Relaxed surfaces of NbY4N5 (C2/m)

Miller indices refer to the conventional cell with roughly a = 11.2 Å, b = 3.4 Å, c = 8.3 Å, beta = 119.5°. A slab's termination, or an adsorbate's site, needn't be the most stable one. Unless it was free, the lattice is the bulk crystal's, which may come from another functional.

A (31-2) slab (25 N, 5 Nb and 20 Y atoms), relaxed in r2SCAN:
50
Lattice="7.5359 0 0 -0.0111 7.5425 0 0 0 25.0483" pbc="T T F"
N 3.769 3.772 7.734
Y 2.92 6.04 7.741
N 2.034 0.704 7.788
Y 4.607 1.517 7.762
Y 1.475 2.981 7.752
Y 6.063 4.562 7.817
N 0.706 5.423 7.804
N 5.507 6.88 7.818
N 6.816 2.155 7.885
Nb 7.515 0.071 8.091
N 0.001 0.055 10.089
N 4.643 1.519 10.08
Nb 6.788 2.258 10.143
N 1.392 2.979 10.074
Y 3.802 3.753 10.133
N 3.018 6.025 10.062
Y 2.302 0.762 10.16
N 6.05 4.442 10.196
Y 0.733 5.249 10.168
Y 5.27 6.75 10.203
Y 7.505 0.003 12.499
N 2.269 0.735 12.524
Y 4.569 1.468 12.549
N 6.76 2.374 12.46
Y 1.494 3.009 12.5
N 3.879 3.777 12.507
Nb 6.032 4.507 12.524
N 0.648 5.237 12.542
Y 3.034 6.004 12.549
N 5.303 6.639 12.588
Y 6.794 2.263 14.846
Y 2.237 0.709 14.888
Y 3.795 3.764 14.881
N 6.013 4.571 14.852
Y 0.725 5.26 14.916
Nb 5.275 6.756 14.905
N 4.538 1.416 14.959
N 1.509 2.988 14.987
N 3.135 6.035 14.974
N 7.42 7.494 14.968
Nb 4.559 1.4 16.957
N 6.556 2.133 17.23
N 3.822 3.59 17.244
Y 6 4.452 17.231
N 5.247 6.858 17.163
N 2.504 0.766 17.26
Y 1.607 2.973 17.308
N 0.758 5.242 17.314
Y 3.052 6.032 17.297
Y 7.456 7.496 17.286

A (101) slab (25 N, 5 Nb and 20 Y atoms), relaxed in r2SCAN:
50
Lattice="3.3669 0 0 0 16.9085 0 0 0 25.1279" pbc="T T F"
Y 1.683 1.675 7.788
N 0 3.404 7.799
Y 1.683 5.111 7.816
Y 1.683 8.527 7.846
Y 1.683 15.144 7.816
N 0 16.849 7.794
N 0 6.84 7.948
N 0 10.339 7.856
N 0 13.297 7.89
Nb 1.683 11.827 8.116
N 1.683 5.212 10.101
N 1.683 8.332 10.129
N 1.683 11.811 10.08
N 1.683 15.211 10.139
Y 0 0.036 10.204
N 1.683 1.722 10.22
Y 0 3.412 10.174
Nb 0 6.777 10.173
Y 0 10.043 10.223
Y 0 13.573 10.27
N 0 6.723 12.406
Y 1.683 5.016 12.492
Y 1.683 8.423 12.516
N 0 0.153 12.577
Nb 1.683 1.697 12.564
N 0 3.242 12.551
N 0 10.152 12.564
Y 1.683 11.881 12.612
Y 1.683 15.287 12.636
N 0 13.58 12.722
N 1.683 1.673 14.908
Y 0 3.359 14.924
Y 0 6.73 14.858
Y 0 10.26 14.905
N 1.683 5.093 14.989
N 1.683 8.492 15.048
N 1.683 11.971 14.999
Nb 0 13.526 14.955
N 1.683 15.091 15.027
Y 0 16.892 14.954
Nb 1.683 8.476 17.012
N 0 7.006 17.238
N 0 13.463 17.18
Y 1.683 1.72 17.34
N 0 3.454 17.334
Y 1.683 5.159 17.312
N 0 9.964 17.272
Y 1.683 11.777 17.282
Y 1.683 15.192 17.312
N 0 16.9 17.329
